Relaxed structures from a DFT study of the reaction O-InMe2* + O → O-InMe(CH2)* + OH (hydrogen abstraction by a radical; following O-H* + InMe3 → O-InMe2* + CH4; the grafted In is bonded to one O and one OH of the surface) on α-cristobalite SiO2(101) with 4.9 single silanols per nm²

They can include metastable forms, forms that only their symmetry keeps from distorting, and reference structures, such as a clean host or a free molecule. Many lattices were held, and may come from another functional. Learned potentials proposed many of the starting structures, and made any amorphous part.

A slab (2 C, 21 H, 1 In, 65 O and 32 Si atoms, net moment 2 μB), relaxed in r2SCAN+rVV10 with the first 40 atoms held:
121
Lattice="12.8567 0 0 -2.0524 12.6918 0 0 0 25" pbc="T T F"
H 7.08 2.814 6
H 3.353 5.987 6
H -0.375 9.16 6
H 8.755 12.333 6
H 1.73 0.184 6.474
H 10.859 3.357 6.474
H 7.132 6.53 6.474
H 3.405 9.703 6.474
O 5.86 1.102 7.332
O 2.133 4.275 7.332
O 11.262 7.448 7.332
O 7.535 10.621 7.332
Si 6.589 2.542 7.355
Si 2.862 5.715 7.355
Si -0.866 8.888 7.355
Si 8.264 12.061 7.355
Si 2.254 0.294 7.843
O 9.266 0.518 7.774
Si 11.383 3.467 7.843
O 5.539 3.691 7.774
Si 7.656 6.64 7.843
O 1.812 6.864 7.774
Si 3.929 9.813 7.843
O 10.942 10.037 7.774
O 0 2.816 7.898
O 9.129 5.989 7.898
O 5.402 9.162 7.898
O 1.675 12.335 7.898
Si 5.232 0.017 8.345
O 2.383 1.84 8.29
Si 1.505 3.19 8.345
O 11.512 5.013 8.29
Si 10.634 6.363 8.345
O 7.785 8.186 8.29
Si 6.907 9.536 8.345
O 4.058 11.358 8.29
O 7.806 2.577 8.414
O 4.078 5.75 8.414
O 0.351 8.923 8.414
O 9.48 12.096 8.414
Si 9.106 1.72 8.854
O 10.409 2.674 8.867
Si 5.375 4.892 8.862
O 6.682 5.844 8.867
Si 1.646 8.069 8.857
O 2.96 9.012 8.867
Si 10.78 11.239 8.851
O -0.774 12.195 8.865
O 5.292 0.634 9.833
O 1.533 3.838 9.819
O 10.638 6.995 9.83
O 6.969 10.143 9.836
O 10.574 10.671 10.345
O 8.911 1.148 10.356
O 5.164 4.345 10.372
O 1.394 7.554 10.367
O 0.049 2.168 11.201
O 1.781 11.61 11.199
Si 4.593 0.342 11.253
Si 0.852 3.575 11.252
O 9.186 5.328 11.254
Si 9.975 6.748 11.277
O 5.515 8.452 11.25
Si 6.308 9.863 11.273
O 3.57 1.552 11.557
O -0.153 4.786 11.599
O 8.964 7.957 11.63
O 5.267 11.075 11.559
Si 9.383 1.351 11.893
Si 5.609 4.509 11.925
Si 1.886 7.724 11.902
Si 11.071 10.885 11.872
O 3.356 7.073 12.034
O 10.858 0.755 12.145
O 7.096 3.925 12.145
O -0.323 10.253 12.086
O -1.659 12.455 12.244
O 9.459 2.91 12.299
O 5.749 0.349 12.406
Si 12.41 1.134 12.357
O 2.014 3.55 12.376
Si 8.642 4.302 12.393
O 5.676 6.057 12.388
O 11.142 6.755 12.395
Si 4.883 7.467 12.376
O 2.017 9.262 12.396
O 7.427 9.901 12.435
Si 1.204 10.678 12.422
Si 3.315 2.651 12.721
Si 5.044 12.2 12.686
O 8.34 0.52 12.827
O 4.585 3.647 12.845
Si -0.396 5.895 12.757
Si 8.788 9.081 12.795
O 10.011 10.135 12.828
O 0.867 6.902 12.856
O -0.208 1.841 13.81
O 5.028 8.275 13.781
O 1.393 11.498 13.785
O 8.832 4.993 13.855
H 3.091 0.875 14.026
H 0.706 1.806 14.133
O 2.954 1.838 14.089
H 5.054 10.431 14.07
O 4.768 11.366 14.104
H 9.741 5.059 14.181
O -0.728 5.153 14.167
H -0.432 4.24 14.267
H 8.389 7.488 14.305
O 8.692 8.401 14.258
H 4.641 7.815 14.574
H 2.684 8.865 15.027
In 2.769 11.472 15.345
H 5.446 1.387 15.453
O 3.751 7.107 15.852
C 2.944 9.372 15.957
C 5.087 0.712 16.232
H 3.994 9.278 16.235
H 4.14 1.088 16.618
H 2.273 9.125 16.775
H 5.82 0.644 17.035

A slab (2 C, 21 H, 1 In, 65 O and 32 Si atoms, net moment 2 μB), relaxed in r2SCAN+rVV10 with the first 40 atoms held:
121
Lattice="12.8567 0 0 -2.0524 12.6918 0 0 0 25" pbc="T T F"
H 7.08 2.814 6
H 3.353 5.987 6
H -0.375 9.16 6
H 8.755 12.333 6
H 1.73 0.184 6.474
H 10.859 3.357 6.474
H 7.132 6.53 6.474
H 3.405 9.703 6.474
O 5.86 1.102 7.332
O 2.133 4.275 7.332
O 11.262 7.448 7.332
O 7.535 10.621 7.332
Si 6.589 2.542 7.355
Si 2.862 5.715 7.355
Si -0.866 8.888 7.355
Si 8.264 12.061 7.355
Si 2.254 0.294 7.843
O 9.266 0.518 7.774
Si 11.383 3.467 7.843
O 5.539 3.691 7.774
Si 7.656 6.64 7.843
O 1.812 6.864 7.774
Si 3.929 9.813 7.843
O 10.942 10.037 7.774
O 0 2.816 7.898
O 9.129 5.989 7.898
O 5.402 9.162 7.898
O 1.675 12.335 7.898
Si 5.232 0.017 8.345
O 2.383 1.84 8.29
Si 1.505 3.19 8.345
O 11.512 5.013 8.29
Si 10.634 6.363 8.345
O 7.785 8.186 8.29
Si 6.907 9.536 8.345
O 4.058 11.358 8.29
O 7.806 2.577 8.414
O 4.078 5.75 8.414
O 0.351 8.923 8.414
O 9.48 12.096 8.414
Si 9.105 1.718 8.856
O 10.408 2.673 8.868
Si 5.376 4.894 8.863
O 6.684 5.843 8.867
Si 1.646 8.069 8.857
O 2.96 9.011 8.866
Si 10.78 11.239 8.851
O -0.774 12.195 8.865
O 5.291 0.637 9.831
O 1.532 3.831 9.823
O 10.641 6.992 9.831
O 6.974 10.148 9.831
O 10.567 10.669 10.343
O 8.905 1.149 10.36
O 5.162 4.369 10.382
O 1.398 7.553 10.369
Si 4.586 0.342 11.249
O 0.039 2.165 11.207
O 9.198 5.309 11.248
O 5.503 8.445 11.209
O 1.759 11.618 11.181
Si 0.85 3.569 11.254
Si 9.975 6.736 11.274
Si 6.299 9.857 11.258
O 5.253 11.063 11.542
O 3.576 1.564 11.553
O -0.151 4.786 11.596
O 8.954 7.936 11.625
Si 9.364 1.336 11.903
Si 5.6 4.526 11.937
Si 1.879 7.739 11.905
Si 11.056 10.878 11.874
O 3.352 7.094 12.053
O -0.335 10.254 12.089
O 10.845 0.754 12.152
O 7.088 3.949 12.157
O 9.431 2.893 12.323
O -1.68 12.448 12.251
O 5.742 0.336 12.401
Si 12.397 1.131 12.361
O 2.008 3.544 12.383
Si 8.639 4.3 12.397
O 5.664 6.073 12.424
O 11.138 6.75 12.397
Si 4.882 7.486 12.365
O 2.006 9.277 12.388
O 7.416 9.888 12.422
Si 1.191 10.694 12.415
Si 3.314 2.65 12.726
Si 5.025 12.172 12.686
O 8.327 0.489 12.829
Si -0.396 5.894 12.754
Si 8.771 9.063 12.787
O 9.996 10.116 12.822
O 4.575 3.661 12.851
O 0.862 6.908 12.858
O 5.055 8.366 13.726
O -0.217 1.841 13.813
O 1.392 11.524 13.766
O 8.847 5.011 13.85
H 3.121 0.872 14.036
H 5.008 10.362 14.001
H 0.695 1.793 14.138
O 2.963 1.833 14.092
O 4.743 11.303 14.081
H -0.441 4.224 14.245
H 9.757 5.043 14.179
O -0.724 5.144 14.163
O 8.645 8.373 14.243
H 8.491 7.422 14.272
H 5.068 7.957 14.618
H 2.322 8.57 15.242
H 5.511 1.277 15.356
In 2.752 11.378 15.352
C 2.526 9.346 15.981
C 5.178 0.623 16.164
O 4.904 7.716 16.352
H 4.145 8.36 16.426
H 4.273 1.047 16.598
H 5.955 0.564 16.926
H 2.246 9.072 16.998

A slab (2 C, 20 H, 1 In, 64 O and 32 Si atoms, net moment 1 μB), relaxed in r2SCAN+rVV10 with the first 40 atoms held:
119
Lattice="12.8567 0 0 -2.0524 12.6918 0 0 0 25" pbc="T T F"
H 7.08 2.814 6
H 3.353 5.987 6
H -0.375 9.16 6
H 8.755 12.333 6
H 1.73 0.184 6.474
H 10.859 3.357 6.474
H 7.132 6.53 6.474
H 3.405 9.703 6.474
O 5.86 1.102 7.332
O 2.133 4.275 7.332
O 11.262 7.448 7.332
O 7.535 10.621 7.332
Si 6.589 2.542 7.355
Si 2.862 5.715 7.355
Si -0.866 8.888 7.355
Si 8.264 12.061 7.355
Si 2.254 0.294 7.843
O 9.266 0.518 7.774
Si 11.383 3.467 7.843
O 5.539 3.691 7.774
Si 7.656 6.64 7.843
O 1.812 6.864 7.774
Si 3.929 9.813 7.843
O 10.942 10.037 7.774
O 0 2.816 7.898
O 9.129 5.989 7.898
O 5.402 9.162 7.898
O 1.675 12.335 7.898
Si 5.232 0.017 8.345
O 2.383 1.84 8.29
Si 1.505 3.19 8.345
O 11.512 5.013 8.29
Si 10.634 6.363 8.345
O 7.785 8.186 8.29
Si 6.907 9.536 8.345
O 4.058 11.358 8.29
O 7.806 2.577 8.414
O 4.078 5.75 8.414
O 0.351 8.923 8.414
O 9.48 12.096 8.414
Si 9.106 1.72 8.853
O 10.409 2.675 8.867
Si 5.376 4.893 8.862
O 6.683 5.844 8.867
Si 1.646 8.068 8.855
O 2.96 9.01 8.867
Si 10.78 11.239 8.851
O -0.774 12.194 8.864
O 5.29 0.633 9.834
O 1.538 3.835 9.821
O 10.641 6.995 9.829
O 6.97 10.143 9.836
O 10.566 10.671 10.344
O 8.914 1.149 10.355
O 5.163 4.359 10.376
O 1.394 7.536 10.36
O 0.056 2.161 11.2
O 9.187 5.326 11.247
O 5.526 8.438 11.237
O 1.769 11.614 11.193
Si 4.593 0.338 11.256
Si 0.859 3.568 11.254
Si 9.976 6.745 11.274
Si 6.306 9.86 11.271
O 3.58 1.556 11.565
O -0.149 4.778 11.597
O 8.964 7.953 11.628
O 5.267 11.07 11.562
Si 9.385 1.353 11.891
Si 5.608 4.52 11.929
Si 1.875 7.721 11.894
Si 11.068 10.879 11.87
O 3.347 7.071 12.046
O 10.861 0.76 12.144
O 7.095 3.936 12.145
O -0.327 10.244 12.073
O -1.661 12.449 12.246
O 9.458 2.912 12.298
O 5.75 0.337 12.407
Si 12.414 1.131 12.357
O 2.017 3.543 12.383
Si 8.642 4.305 12.39
O 5.675 6.069 12.403
O 11.141 6.745 12.394
Si 4.873 7.471 12.364
O 2.015 9.258 12.368
O 7.42 9.888 12.439
Si 1.2 10.675 12.415
Si 3.323 2.65 12.731
Si 5.047 12.197 12.692
O 8.342 0.521 12.82
O 4.585 3.66 12.848
Si -0.398 5.885 12.755
Si 8.787 9.074 12.795
O 10.007 10.13 12.827
O 0.861 6.899 12.857
O -0.202 1.841 13.808
O 5.018 8.316 13.759
O 1.401 11.469 13.784
O 8.831 5 13.851
H 3.157 0.894 14.083
H 0.709 1.792 14.137
O 2.974 1.85 14.107
H 5.179 10.469 14.094
O 4.805 11.37 14.115
H -0.452 4.215 14.245
O -0.726 5.138 14.164
H 9.739 5.069 14.178
H 8.372 7.486 14.307
O 8.693 8.393 14.257
H 4.31 8.235 14.418
H 2.123 8.447 15.351
In 2.769 11.221 15.351
H 5.374 1.151 15.525
C 2.851 9.137 15.778
C 5.033 0.437 16.278
H 3.473 8.702 16.56
H 4.08 0.785 16.677
H 5.765 0.388 17.085
